Relaxed point defects in ZnAlON (P3m1)

Each is one defect in a periodic cell, named by the atoms that it adds and removes. Nearby atoms may have rearranged, and its site needn't be the most stable one. Unless it was free, the lattice is the bulk crystal's, which may come from another functional.

One interstitial N atom (Al16N17O16Zn16, charge +2, atomic moments summing to 0.7 μB), loosely relaxed in r2SCAN:
65
Lattice="7.8386 -2.7154 5.1501 7.8386 -2.7154 -5.1501 1.5677 8.1461 5.1501" pbc="T T T"
Al 7.822 -0.89 -2.659
O 4.72 -0.903 -0.876
O 7.817 -0.902 -0.862
O 9.372 1.807 -0.876
O 12.556 -3.609 -0.785
O 10.973 -0.871 -0.801
O 6.247 1.819 -0.845
Zn 3.04 -0.017 -0.634
Zn 7.79 -2.695 -0.034
Zn 10.958 -2.704 0.008
Zn 6.263 0.02 -0.009
Zn 9.346 0.023 -0.014
Zn 7.82 2.727 -0.017
Zn 10.929 2.689 -0.024
N 2.635 -0.146 1.383
N 9.395 -0.01 1.935
N 10.922 2.651 1.946
N 9.313 5.447 1.944
N 6.244 5.47 1.947
N 10.944 -2.708 2.01
N 14.117 -2.689 1.958
N 6.311 0.025 1.962
N 12.546 0.022 1.955
N 1.56 2.727 1.969
N 7.832 2.733 1.952
N 4.739 2.795 1.958
N 3.504 0.234 2.144
Al 12.571 -3.605 2.443
Al 10.974 -0.851 2.436
Al 7.871 -0.915 2.474
Al 14.097 -0.891 2.495
Al 6.278 1.841 2.486
Al 9.348 1.762 2.48
Al 12.523 1.815 2.491
Al 10.629 4.339 2.531
Al 7.75 4.531 2.484
Al 4.698 4.603 2.479
Al 4.958 -1.01 2.625
Al 3.173 2.135 2.611
O 10.978 4.545 4.246
O 2.987 7.178 4.21
O 7.842 -0.91 4.285
O 10.966 -0.837 4.263
O 6.255 1.822 4.284
O 9.375 1.811 4.284
O 12.519 1.829 4.288
O 15.63 1.817 4.272
O 7.804 4.531 4.286
O 4.682 4.563 4.289
Zn 9.391 0.01 5.149
Zn 12.538 0.024 5.138
Zn 7.821 2.726 5.134
Zn 10.949 2.69 5.121
Zn 17.174 2.719 5.12
Zn 6.255 5.446 5.148
Zn 6.316 0.046 5.16
Zn 14.08 2.687 5.15
Zn 4.747 2.76 5.157
N 7.809 2.722 7.093
N 10.942 2.707 7.073
N 9.357 5.441 7.07
N 6.247 5.45 7.118
Al 9.36 1.842 7.62
Al 7.818 4.505 7.618
Al 10.891 4.504 7.551

One interstitial N atom (Al16N17O16Zn16, charge -2, atomic moments summing to 0.8 μB), loosely relaxed in r2SCAN:
65
Lattice="7.8386 -2.7154 5.1501 7.8386 -2.7154 -5.1501 1.5677 8.1461 5.1501" pbc="T T T"
Al 7.892 -0.963 -2.581
N 9.243 -1.911 -1.273
O 12.55 -3.606 -0.851
O 4.649 -0.883 -0.9
O 7.595 -0.422 -0.893
O 9.423 1.81 -0.852
O 6.208 1.89 -0.851
O 11.302 -0.71 -0.785
Zn 7.94 -2.658 -0.065
Zn 10.865 -2.636 -0.087
Zn 9.424 -0.134 -0.086
Zn 3.076 -0.004 -0.021
Zn 4.642 2.676 0.046
Zn 7.832 2.677 -0.033
Zn 6.081 0.111 0.062
N 10.964 -2.714 1.913
N 14.11 -2.729 1.924
N 3.155 -0.016 1.918
N 9.405 -0.012 1.914
N 1.566 2.737 1.918
N 7.819 2.698 1.941
N 10.965 2.717 1.922
N 6.248 5.421 1.941
N 9.341 5.39 1.86
N 6.247 0.004 1.997
N 12.564 0.011 1.989
N 4.673 2.695 1.991
Al 12.539 -3.616 2.435
Al 7.836 -0.904 2.438
Al 10.979 -0.905 2.44
Al 9.41 1.803 2.435
Al 7.824 4.515 2.44
Al 4.683 -0.906 2.502
Al 14.112 -0.933 2.502
Al 6.251 1.815 2.503
Al 12.521 1.824 2.503
Al 4.7 4.503 2.503
Al 3.039 1.752 2.629
Al 10.953 4.596 2.57
O 7.828 -0.929 4.242
O 3.112 7.24 4.242
O 10.949 -0.922 4.254
O 9.398 1.749 4.25
O 12.581 1.71 4.3
O 6.379 1.828 4.299
O 15.648 1.792 4.26
O 11.275 4.064 4.256
O 4.777 4.609 4.298
O 7.89 4.554 4.27
Zn 9.375 -0.054 5.129
Zn 6.272 0.004 5.13
Zn 7.924 2.736 5.137
Zn 14.072 2.728 5.116
Zn 3.144 5.424 5.129
Zn 6.334 5.492 5.138
Zn 10.977 2.487 5.213
Zn 4.915 2.835 5.211
N 7.84 2.709 7.105
N 10.968 2.688 7.148
N 6.268 5.433 7.106
N 9.392 5.42 7.058
Al 7.827 4.517 7.614
Al 10.976 4.519 7.588
Al 9.396 1.79 7.652
Zn 9.374 5.409 10.241

One interstitial Zn atom (Al16N16O16Zn17, charge +2), loosely relaxed in r2SCAN:
65
Lattice="7.8386 -2.7154 5.1501 7.8386 -2.7154 -5.1501 1.5677 8.1461 5.1501" pbc="T T T"
N 7.901 -2.683 -3.25
Al 7.8 -0.857 -2.607
O 12.538 -3.605 -0.866
O 4.895 -0.992 -0.917
O 6.24 1.768 -0.863
O 9.419 1.796 -0.866
O 7.906 -0.898 -0.834
O 11.002 -0.89 -0.827
Zn 3.454 -0.159 -0.106
Zn 7.865 -2.704 0.03
Zn 11.008 -2.684 0.044
Zn 6.366 0 0.032
Zn 9.452 0.011 0.045
Zn 7.806 2.64 -0.031
Zn 1.59 0.915 0.747
N 14.127 -2.702 1.933
N 3.128 0.032 1.906
N 1.594 2.687 1.908
N 7.857 2.734 1.921
N 10.998 2.72 1.931
N 6.299 5.433 1.921
N 10.994 -2.717 2.013
N 6.293 0.004 1.99
N 9.416 0.014 2.016
N 12.539 -0.004 1.978
N 4.742 2.736 1.959
Al 12.585 -3.63 2.432
Al 9.424 1.85 2.434
Al 4.728 -0.908 2.483
Al 7.857 -0.909 2.524
Al 10.981 -0.904 2.522
Al 14.104 -0.905 2.477
Al 6.302 1.827 2.482
Al 12.541 1.802 2.477
Al 3.227 1.86 2.549
Al 4.736 4.542 2.482
Al 7.854 4.531 2.453
Al 11 4.463 2.543
O 15.521 1.719 4.232
O 9.43 2.015 4.236
O 6.296 1.824 4.289
O 12.492 1.803 4.287
O 4.73 4.535 4.289
O 7.902 4.559 4.254
O 11.017 4.577 4.316
O 7.905 -0.93 4.365
O 10.921 -0.938 4.371
O 3.149 7.312 4.367
Zn 9.417 0.344 5.037
Zn 16.973 2.556 5.03
Zn 6.28 0.019 5.123
Zn 12.553 0.007 5.144
Zn 14.03 2.723 5.119
Zn 7.813 2.779 5.132
Zn 3.16 5.428 5.12
Zn 6.316 5.372 5.131
Zn 4.736 2.731 5.163
Zn 11.023 2.793 5.183
N 7.845 2.696 7.087
N 10.99 2.729 7.142
N 6.26 5.442 7.086
N 9.403 5.425 7.154
Al 9.419 1.828 7.632
Al 7.811 4.506 7.584
Al 10.984 4.54 7.676

One interstitial Zn atom (Al16N16O16Zn17, charge +1, atomic moments summing to 0.8 μB), loosely relaxed in r2SCAN:
65
Lattice="7.8386 -2.7154 5.1501 7.8386 -2.7154 -5.1501 1.5677 8.1461 5.1501" pbc="T T T"
N 7.876 -2.697 -3.144
Al 7.768 -0.847 -2.558
O 12.547 -3.609 -0.862
O 4.802 -0.947 -0.894
O 6.289 1.812 -0.866
O 9.42 1.806 -0.862
O 7.853 -0.891 -0.792
O 11.018 -0.882 -0.789
Zn 3.278 -0.064 -0.195
Zn 11.009 -2.705 0.013
Zn 6.289 0.034 0.008
Zn 9.435 0.021 0.013
Zn 4.75 2.743 0.001
Zn 7.847 2.69 -0.022
Zn 1.59 0.912 1.006
N 12.568 0.012 1.947
N 7.862 2.731 1.937
N 6.298 5.44 1.937
N 10.987 -2.714 1.974
N 14.108 -2.694 1.959
N 3.129 0.023 2.012
N 6.266 0.02 1.952
N 9.416 0.006 1.974
N 1.587 2.694 2.009
N 4.751 2.741 1.971
N 10.993 2.7 1.959
Al 12.561 -3.622 2.45
Al 4.725 -0.903 2.485
Al 7.832 -0.896 2.453
Al 11.003 -0.891 2.457
Al 14.117 -0.889 2.479
Al 6.306 1.823 2.482
Al 9.416 1.823 2.45
Al 12.561 1.805 2.478
Al 4.734 4.546 2.482
Al 7.844 4.527 2.473
Al 3.248 1.873 2.594
Al 10.991 4.431 2.593
O 7.781 -0.861 4.252
O 11.068 -0.853 4.256
O 6.297 1.827 4.285
O 12.552 1.824 4.283
O 15.609 1.768 4.253
O 9.421 1.91 4.257
O 4.732 4.537 4.285
O 7.856 4.533 4.274
O 3.148 7.167 4.252
O 10.994 4.528 4.359
Zn 9.422 0.149 4.956
Zn 6.267 0.028 5.142
Zn 7.836 2.742 5.135
Zn 14.094 2.731 5.128
Zn 3.159 5.411 5.141
Zn 6.295 5.411 5.135
Zn 4.763 2.748 5.15
Zn 11.012 2.71 5.16
Zn 9.398 5.424 5.153
N 7.855 2.706 7.095
N 10.991 2.698 7.102
N 6.274 5.445 7.095
N 9.405 5.428 7.118
Al 9.422 1.823 7.634
Al 7.828 4.517 7.595
Al 10.981 4.512 7.603
Zn 9.296 5.363 10.108

One interstitial Al atom (Al17N16O16Zn16, charge +3), relaxed in r2SCAN:
65
Lattice="7.8386 -2.7154 5.1501 7.8386 -2.7154 -5.1501 1.5677 8.1461 5.1501" pbc="T T T"
N 7.957 -2.65 -3.346
Al 7.794 -0.865 -2.627
O 12.513 -3.611 -0.872
O 4.953 -1.037 -0.933
O 7.924 -0.906 -0.854
O 6.19 1.724 -0.857
O 9.404 1.776 -0.871
O 10.984 -0.902 -0.839
Zn 3.555 -0.248 -0.073
Zn 12.546 0 0.033
Zn 7.766 2.589 -0.04
Zn 4.69 2.706 0.002
Zn 7.875 -2.697 0.053
Zn 10.995 -2.68 0.072
Zn 6.4 -0.032 0.059
Zn 9.451 -0.005 0.072
Al 1.571 0.901 0.543
N 3.054 0.062 1.818
N 1.583 2.608 1.818
N 14.12 -2.718 1.918
N 7.845 2.736 1.908
N 10.979 2.721 1.918
N 6.295 5.421 1.908
N 6.287 -0.011 2.026
N 12.5 -0.026 2.011
N 4.725 2.725 1.963
N 10.98 -2.73 2.052
N 9.399 0.008 2.051
Al 12.584 -3.646 2.424
Al 9.408 1.855 2.426
Al 7.856 4.532 2.44
Al 4.701 -0.914 2.477
Al 14.078 -0.927 2.48
Al 3.209 1.85 2.535
Al 6.292 1.828 2.489
Al 12.509 1.791 2.48
Al 4.731 4.531 2.489
Al 10.989 4.462 2.523
Al 7.854 -0.926 2.575
Al 10.945 -0.924 2.579
O 15.434 1.666 4.207
O 9.419 2.087 4.218
O 7.928 4.575 4.234
O 6.285 1.814 4.298
O 12.429 1.779 4.294
O 4.717 4.532 4.298
O 11.018 4.596 4.296
O 8.009 -1.01 4.468
O 10.782 -1.019 4.478
O 3.133 7.437 4.468
Zn 6.26 0.009 5.116
Zn 9.396 0.484 5.08
Zn 16.822 2.473 5.073
Zn 13.967 2.71 5.11
Zn 7.781 2.809 5.126
Zn 6.325 5.331 5.126
Zn 3.141 5.415 5.117
Zn 11.012 2.838 5.21
N 7.823 2.672 7.08
N 6.229 5.434 7.08
N 10.975 2.73 7.177
N 9.386 5.417 7.188
Al 9.4 1.809 7.629
Al 7.783 4.49 7.57
Al 10.966 4.546 7.726

O in place of one Zn atom (Al16N16O17Zn15, charge +2), loosely relaxed in r2SCAN:
64
Lattice="7.8386 -2.7154 5.1501 7.8386 -2.7154 -5.1501 1.5677 8.1461 5.1501" pbc="T T T"
O 7.836 -2.711 -4.807
N 7.848 -2.699 -3.61
Al 7.843 -0.606 -2.602
O 12.519 -3.61 -0.862
O 4.722 -0.912 -0.853
O 7.845 -0.947 -0.89
O 10.97 -0.909 -0.862
O 6.279 1.784 -0.858
O 9.407 1.781 -0.861
Zn 10.978 -2.695 0.009
Zn 3.129 0.012 -0.039
Zn 6.262 -0.008 -0.004
Zn 9.426 -0.011 0.009
Zn 7.856 2.713 -0.03
N 14.085 -2.703 1.94
N 3.165 0.015 1.937
N 1.6 2.728 1.939
N 7.845 2.684 1.944
N 10.975 2.685 1.939
N 6.251 5.447 1.942
N 10.97 -2.71 1.961
N 6.287 -0.011 1.951
N 9.408 -0.009 1.961
N 12.531 -0.009 1.951
N 4.715 2.721 1.953
Al 12.521 -3.61 2.5
Al 4.748 -0.916 2.485
Al 7.85 -0.924 2.504
Al 10.97 -0.908 2.495
Al 14.097 -0.866 2.49
Al 3.158 1.819 2.492
Al 6.251 1.775 2.488
Al 9.409 1.784 2.501
Al 12.571 1.775 2.49
Al 4.664 4.524 2.487
Al 7.573 4.369 2.558
Al 11.242 4.374 2.552
O 10.995 -0.896 4.3
O 7.838 -0.775 4.288
O 15.562 1.74 4.287
O 6.27 1.828 4.29
O 9.412 1.826 4.297
O 12.525 1.827 4.292
O 4.719 4.513 4.289
O 7.867 4.54 4.268
O 10.945 4.549 4.261
O 3.246 7.174 4.289
Zn 6.264 -0.009 5.115
Zn 9.419 -0.016 5.112
Zn 12.56 0.007 5.135
Zn 4.697 2.71 5.137
Zn 10.965 2.706 5.147
Zn 14.12 2.727 5.118
Zn 3.125 5.427 5.115
Zn 6.252 5.44 5.149
Zn 7.841 2.691 5.151
Zn 9.403 5.425 5.182
N 7.841 2.712 7.108
N 10.973 2.73 7.101
N 6.269 5.431 7.107
N 9.404 5.424 7.124
Al 9.42 1.849 7.636
Al 7.845 4.529 7.653
Al 10.969 4.54 7.655

O in place of one Zn atom (Al16N16O17Zn15, charge -2), relaxed in r2SCAN:
64
Lattice="7.8386 -2.7154 5.1501 7.8386 -2.7154 -5.1501 1.5677 8.1461 5.1501" pbc="T T T"
O 7.82 -2.078 -4.222
Al 7.834 -0.926 -2.755
O 12.551 -3.64 -0.877
O 4.683 -0.913 -0.854
O 7.837 -0.875 -0.889
O 10.987 -0.927 -0.868
O 6.278 1.814 -0.851
O 9.409 1.816 -0.865
Zn 7.827 -2.702 -0.063
Zn 6.254 -0.002 -0.066
Zn 9.407 0.001 -0.067
Zn 14.174 -2.846 0.021
Zn 11.008 -2.732 -0.017
Zn 3.024 0.003 -0.008
Zn 12.542 -0.016 0
Zn 7.876 2.771 0.002
N 7.839 -2.711 1.917
N 10.98 -2.711 1.935
N 6.245 -0.015 1.886
N 9.439 -0.004 1.886
N 14.077 -2.695 1.988
N 3.132 -0.008 1.966
N 12.551 -0.001 1.968
N 1.596 2.731 1.982
N 4.707 2.707 1.954
N 7.827 2.671 1.976
N 10.99 2.687 1.965
N 6.266 5.419 1.979
N 9.399 5.327 2.265
Al 7.843 -0.887 2.425
Al 12.53 -3.619 2.497
Al 4.712 -0.919 2.461
Al 10.976 -0.909 2.47
Al 14.118 -0.901 2.496
Al 3.138 1.805 2.479
Al 6.259 1.763 2.489
Al 9.415 1.779 2.489
Al 12.562 1.8 2.497
Al 4.685 4.521 2.487
Al 7.784 4.462 2.536
Al 11.021 4.473 2.525
O 7.846 -0.548 4.114
O 15.545 1.7 4.212
O 3.271 7.146 4.221
O 10.989 -0.902 4.281
O 6.225 1.796 4.291
O 9.446 1.811 4.288
O 12.56 1.815 4.301
O 4.681 4.49 4.292
O 7.795 4.47 4.339
O 11.005 4.498 4.328
Zn 12.556 0.003 5.133
Zn 7.836 2.621 5.121
Zn 10.99 2.679 5.144
Zn 6.225 5.43 5.126
Zn 3.1 5.493 5.144
Zn 9.357 -0.116 5.161
Zn 14.237 2.701 5.153
N 7.846 2.694 7.08
N 10.973 2.712 7.093
N 6.267 5.426 7.082
Al 9.414 1.815 7.628
Al 7.847 4.516 7.627
Al 10.97 4.53 7.636

O in place of one Zn atom (Al16N16O17Zn15, charge +1, atomic moments summing to 0.7 μB), loosely relaxed in r2SCAN:
64
Lattice="7.8386 -2.7154 5.1501 7.8386 -2.7154 -5.1501 1.5677 8.1461 5.1501" pbc="T T T"
N 7.806 -2.698 -3.271
Al 7.839 -0.7 -2.624
O 12.524 -3.613 -0.872
O 4.717 -0.901 -0.863
O 7.842 -0.937 -0.88
O 10.973 -0.906 -0.873
O 6.279 1.782 -0.866
O 9.405 1.788 -0.871
Zn 10.991 -2.696 -0.009
Zn 3.12 0.026 -0.036
Zn 6.262 -0.002 -0.01
Zn 9.421 -0.007 -0.009
Zn 7.861 2.745 -0.034
O 9.457 5.396 0.639
N 10.979 -2.702 1.942
N 14.092 -2.71 1.942
N 3.153 0.009 1.942
N 6.279 -0.009 1.939
N 9.415 0.001 1.942
N 1.584 2.718 1.942
N 4.711 2.722 1.939
N 7.837 2.699 1.945
N 10.974 2.702 1.944
N 6.251 5.438 1.945
N 12.54 -0.004 1.954
Al 12.528 -3.616 2.488
Al 4.737 -0.911 2.471
Al 7.854 -0.91 2.501
Al 10.975 -0.899 2.483
Al 14.103 -0.886 2.479
Al 3.152 1.819 2.477
Al 6.264 1.785 2.478
Al 9.405 1.796 2.488
Al 12.56 1.788 2.478
Al 7.657 4.423 2.53
Al 11.181 4.411 2.546
Al 4.676 4.53 2.48
O 15.532 1.719 4.246
O 3.303 7.149 4.241
O 10.996 -0.888 4.288
O 7.844 -0.752 4.254
O 6.256 1.821 4.282
O 9.416 1.824 4.286
O 12.523 1.835 4.283
O 4.703 4.509 4.284
O 7.85 4.535 4.276
O 10.954 4.547 4.279
Zn 6.292 -0.036 5.113
Zn 9.397 -0.031 5.111
Zn 12.573 0.018 5.117
Zn 4.7 2.709 5.139
Zn 7.836 2.683 5.13
Zn 10.964 2.7 5.137
Zn 14.155 2.717 5.115
Zn 3.112 5.442 5.118
Zn 6.242 5.445 5.133
Zn 9.39 5.427 5.166
N 7.839 2.702 7.086
N 10.965 2.72 7.088
N 6.263 5.437 7.087
N 9.398 5.426 7.111
Al 9.411 1.826 7.621
Al 7.831 4.516 7.648
Al 10.975 4.536 7.625

O in place of one Zn atom (Al16N16O17Zn15, charge -1, atomic moments summing to 0.7 μB), loosely relaxed in r2SCAN:
64
Lattice="7.8386 -2.7154 5.1501 7.8386 -2.7154 -5.1501 1.5677 8.1461 5.1501" pbc="T T T"
O 7.833 -2.065 -3.925
Al 7.839 -0.675 -2.752
O 7.84 -0.962 -0.979
O 12.535 -3.625 -0.878
O 4.703 -0.911 -0.861
O 10.97 -0.919 -0.875
O 6.288 1.796 -0.857
O 9.405 1.797 -0.863
Zn 6.275 -0.019 -0.061
Zn 9.392 -0.018 -0.059
Zn 11.001 -2.716 -0.003
Zn 3.052 0.002 -0.025
Zn 12.528 -0.005 -0.008
Zn 7.874 2.772 -0.011
N 7.839 -2.712 1.925
N 10.981 -2.709 1.947
N 14.058 -2.641 1.95
N 6.255 -0.028 1.893
N 9.419 -0.021 1.896
N 4.706 2.711 1.949
N 1.62 2.795 1.944
N 3.136 0 1.956
N 12.54 0.001 1.957
N 7.814 2.628 1.961
N 11.001 2.644 1.956
N 6.268 5.427 1.97
N 9.4 5.032 2.094
Al 12.535 -3.611 2.489
Al 4.717 -0.919 2.462
Al 7.839 -0.903 2.466
Al 10.975 -0.909 2.471
Al 14.103 -0.859 2.491
Al 3.135 1.818 2.471
Al 6.244 1.75 2.475
Al 9.412 1.766 2.476
Al 12.57 1.783 2.496
Al 7.692 4.381 2.541
Al 11.112 4.396 2.533
Al 4.682 4.528 2.483
O 7.84 -0.65 4.184
O 15.583 1.737 4.249
O 10.995 -0.895 4.281
O 6.226 1.81 4.279
O 9.435 1.829 4.278
O 12.561 1.811 4.302
O 4.688 4.5 4.287
O 7.798 4.478 4.321
O 11.007 4.503 4.313
O 3.234 7.175 4.256
Zn 6.297 -0.06 5.124
Zn 9.384 -0.052 5.115
Zn 12.566 -0.005 5.131
Zn 7.828 2.634 5.132
Zn 10.993 2.68 5.148
Zn 14.21 2.71 5.14
Zn 6.228 5.432 5.135
Zn 9.396 5.397 5.116
Zn 3.105 5.487 5.135
N 7.845 2.717 7.089
N 10.987 2.739 7.096
N 6.266 5.427 7.092
Al 9.43 1.867 7.632
Al 7.85 4.534 7.653
Al 10.973 4.546 7.659

O in place of one Al atom (Al15N16O17Zn16, charge +1), loosely relaxed in r2SCAN:
64
Lattice="7.8386 -2.7154 5.1501 7.8386 -2.7154 -5.1501 1.5677 8.1461 5.1501" pbc="T T T"
O 8.216 -0.7 -2.79
O 12.528 -3.627 -0.867
O 4.707 -0.909 -0.855
O 10.962 -0.903 -0.857
O 6.265 1.822 -0.851
O 9.401 1.796 -0.859
O 7.853 -0.895 -0.632
Zn 7.839 -2.716 -0.02
Zn 10.973 -2.728 0
Zn 3.135 -0.03 -0.021
Zn 6.269 0.004 -0.021
Zn 9.411 0.001 0.032
Zn 7.827 2.72 -0.001
N 13.976 -2.611 1.851
N 3.142 -0.018 1.949
N 1.45 2.635 1.95
N 9.435 5.287 1.855
N 10.979 -2.723 1.962
N 6.262 0.013 1.964
N 9.415 0.008 2.002
N 12.531 0.004 1.963
N 4.67 2.715 1.954
N 7.839 2.731 1.961
N 10.972 2.711 1.962
N 6.255 5.425 1.96
Al 7.831 -0.908 2.444
Al 12.544 -3.645 2.497
Al 4.716 -0.921 2.479
Al 10.978 -0.912 2.491
Al 14.106 -0.869 2.502
Al 3.211 1.725 2.524
Al 6.268 1.819 2.477
Al 9.405 1.821 2.491
Al 12.54 1.812 2.49
Al 4.694 4.52 2.493
Al 7.819 4.549 2.497
Al 11.006 4.511 2.502
O 7.817 -0.913 4.274
O 10.97 -0.917 4.315
O 6.26 1.828 4.278
O 9.393 1.814 4.315
O 12.536 1.81 4.299
O 15.663 1.802 4.284
O 4.696 4.523 4.296
O 7.837 4.534 4.295
O 10.98 4.517 4.3
O 3.142 7.224 4.279
Zn 9.382 -0.014 4.992
Zn 6.266 -0.002 5.095
Zn 12.542 0.006 5.137
Zn 4.702 2.719 5.149
Zn 7.812 2.733 5.128
Zn 10.977 2.715 5.138
Zn 14.106 2.716 5.143
Zn 3.137 5.428 5.148
Zn 6.267 5.43 5.141
N 7.824 2.726 7.098
N 10.956 2.686 7.105
N 6.263 5.426 7.105
N 9.408 5.419 7.115
Al 7.83 4.542 7.63
Al 10.973 4.519 7.627
Al 9.37 1.916 7.673
Zn 9.399 5.431 10.244

O in place of one Al atom (Al15N16O17Zn16, charge +3), loosely relaxed in r2SCAN:
64
Lattice="7.8386 -2.7154 5.1501 7.8386 -2.7154 -5.1501 1.5677 8.1461 5.1501" pbc="T T T"
O 7.594 -0.644 -2.826
Al 4.613 -0.992 -2.601
O 6.256 1.801 -0.86
O 12.542 -3.614 -0.829
O 4.735 -0.884 -0.847
O 10.953 -0.896 -0.835
O 9.398 1.837 -0.836
O 7.843 -0.879 -0.733
Zn 7.837 -2.689 -0.042
Zn 10.962 -2.699 0
Zn 3.129 0.01 -0.002
Zn 6.287 0.006 0.017
Zn 9.395 0.029 -0.014
Zn 7.829 2.729 -0.013
N 9.39 5.026 1.82
N 7.856 -2.698 1.941
N 7.81 2.684 1.946
N 10.945 2.701 1.937
N 1.573 2.82 1.898
N 11.027 -2.702 1.961
N 14.386 -2.746 2.001
N 3.121 0.005 1.967
N 6.263 0.02 1.988
N 9.415 0 1.961
N 12.545 0.004 1.951
N 4.63 2.714 1.961
N 6.262 5.422 1.951
Al 4.687 -0.898 2.493
Al 7.846 -0.896 2.454
Al 10.982 -0.895 2.495
Al 14.134 -0.711 2.537
Al 3.092 1.782 2.529
Al 6.204 1.825 2.489
Al 9.388 1.802 2.491
Al 12.549 1.824 2.487
Al 4.669 4.518 2.489
Al 7.749 4.47 2.539
Al 11.04 4.485 2.544
O 7.846 -0.946 4.3
O 10.957 -0.902 4.304
O 6.261 1.834 4.309
O 9.384 1.814 4.291
O 12.525 1.806 4.291
O 15.668 1.812 4.284
O 4.709 4.536 4.291
O 7.827 4.537 4.314
O 10.977 4.524 4.321
O 3.161 7.245 4.274
Zn 6.288 0.011 4.927
Zn 9.396 0.002 5.099
Zn 12.514 0.001 5.147
Zn 4.675 2.74 5.135
Zn 7.852 2.733 5.146
Zn 10.959 2.704 5.145
Zn 14.096 2.696 5.127
Zn 3.15 5.444 5.121
Zn 6.259 5.437 5.158
N 10.973 2.73 7.106
N 7.847 2.765 7.105
N 6.263 5.45 7.116
Al 10.991 4.544 7.615
Al 7.843 4.58 7.628
Al 9.395 1.905 7.675
Zn 9.421 5.409 10.236

O in place of one Al atom (Al15N16O17Zn16, charge -1), loosely relaxed in r2SCAN:
64
Lattice="7.8386 -2.7154 5.1501 7.8386 -2.7154 -5.1501 1.5677 8.1461 5.1501" pbc="T T T"
O 8.187 -0.704 -3.144
O 12.528 -3.637 -0.854
O 4.679 -0.915 -0.85
O 10.978 -0.909 -0.854
O 9.405 1.817 -0.854
O 6.262 1.842 -0.849
O 7.842 -0.902 -0.456
Zn 10.975 -2.723 0.001
Zn 3.122 -0.015 -0.001
Zn 6.26 0.008 -0.023
Zn 9.411 0.005 0.016
Zn 12.545 -0.008 0.003
Zn 4.7 2.713 0.001
Zn 7.833 2.722 0.001
Zn 10.968 2.724 0.003
N 1.585 2.726 1.839
N 13.925 -2.581 1.866
N 9.429 5.207 1.869
N 10.951 -2.733 1.963
N 3.132 -0.007 1.967
N 6.238 0.01 1.984
N 9.436 0.017 2.01
N 12.53 0.025 1.964
N 4.672 2.714 1.967
N 7.812 2.708 1.963
N 10.987 2.695 1.964
N 6.253 5.424 1.973
Al 7.834 -0.906 2.402
Al 12.545 -3.625 2.493
Al 4.703 -0.907 2.496
Al 10.986 -0.916 2.481
Al 14.097 -0.884 2.496
Al 3.136 1.776 2.506
Al 6.252 1.801 2.491
Al 9.401 1.827 2.48
Al 12.545 1.815 2.497
Al 4.693 4.52 2.5
Al 7.832 4.534 2.493
Al 10.987 4.506 2.496
O 7.842 -0.902 4.24
O 11.008 -0.934 4.287
O 6.263 1.826 4.291
O 12.537 1.808 4.308
O 15.655 1.809 4.296
O 9.398 1.856 4.287
O 4.695 4.522 4.304
O 7.816 4.511 4.3
O 10.995 4.503 4.301
O 3.143 7.229 4.291
Zn 9.422 0.01 5.007
Zn 7.835 -2.668 5.133
Zn 6.306 -0.025 5.131
Zn 7.819 2.712 5.149
Zn 6.274 5.434 5.147
Zn 9.406 5.42 5.126
Zn 10.969 2.715 5.15
Zn 14.111 2.717 5.156
N 7.829 2.715 7.117
N 10.959 2.69 7.117
N 6.272 5.431 7.116
N 9.397 5.401 7.133
Al 7.838 4.526 7.646
Al 10.954 4.515 7.642
Al 9.377 1.83 7.656

O in place of one Al atom (Al15N16O17Zn16, charge -3), loosely relaxed in r2SCAN:
64
Lattice="7.8386 -2.7154 5.1501 7.8386 -2.7154 -5.1501 1.5677 8.1461 5.1501" pbc="T T T"
O 6.992 0.038 -2.272
O 12.541 -3.64 -0.866
O 4.647 -0.939 -0.895
O 11.035 -0.924 -0.881
O 9.41 1.835 -0.887
O 6.218 1.985 -0.792
Zn 6.298 0.033 -0.205
Zn 10.965 -2.725 -0.038
Zn 3.131 0.007 0.005
Zn 9.547 0.059 -0.03
Zn 7.86 2.738 0.012
O 7.934 -0.943 0.093
N 13.782 -2.618 1.783
N 1.846 2.839 1.781
N 10.914 -2.711 1.929
N 6.208 0.011 1.907
N 9.39 5.209 1.86
N 3.142 -0.017 1.961
N 9.513 0.05 1.982
N 12.582 0.013 1.979
N 4.761 2.704 1.999
N 7.84 2.66 1.968
N 11.021 2.698 1.95
N 6.242 5.39 1.959
Al 7.86 -0.918 2.091
Al 3.146 1.815 2.442
Al 7.853 4.503 2.447
Al 10.947 4.533 2.442
Al 12.437 -3.673 2.457
Al 4.712 -0.903 2.471
Al 11.014 -0.901 2.479
Al 6.287 1.765 2.474
Al 9.441 1.824 2.485
Al 12.555 1.803 2.491
Al 4.686 4.491 2.505
Al 14.158 -0.942 2.553
O 7.873 -0.924 4.086
O 11.023 -0.944 4.272
O 6.294 1.778 4.285
O 12.524 1.834 4.3
O 15.655 1.816 4.289
O 9.409 1.855 4.283
O 4.697 4.502 4.317
O 7.797 4.501 4.271
O 10.998 4.488 4.264
O 3.159 7.244 4.293
Zn 6.402 -0.101 5.069
Zn 9.344 -0.057 5.097
Zn 7.831 2.689 5.145
Zn 14.111 2.706 5.144
Zn 9.407 5.308 5.096
Zn 6.272 5.429 5.144
Zn 3.125 5.456 5.144
Zn 7.843 -2.616 5.152
Zn 12.471 0.039 5.203
Zn 4.76 2.672 5.169
Zn 10.956 2.694 5.179
N 7.84 2.709 7.1
N 11.004 2.741 7.136
N 9.387 5.327 7.114
N 6.279 5.424 7.11
Al 9.41 1.765 7.587
Al 7.838 4.501 7.642
Al 10.945 4.525 7.647
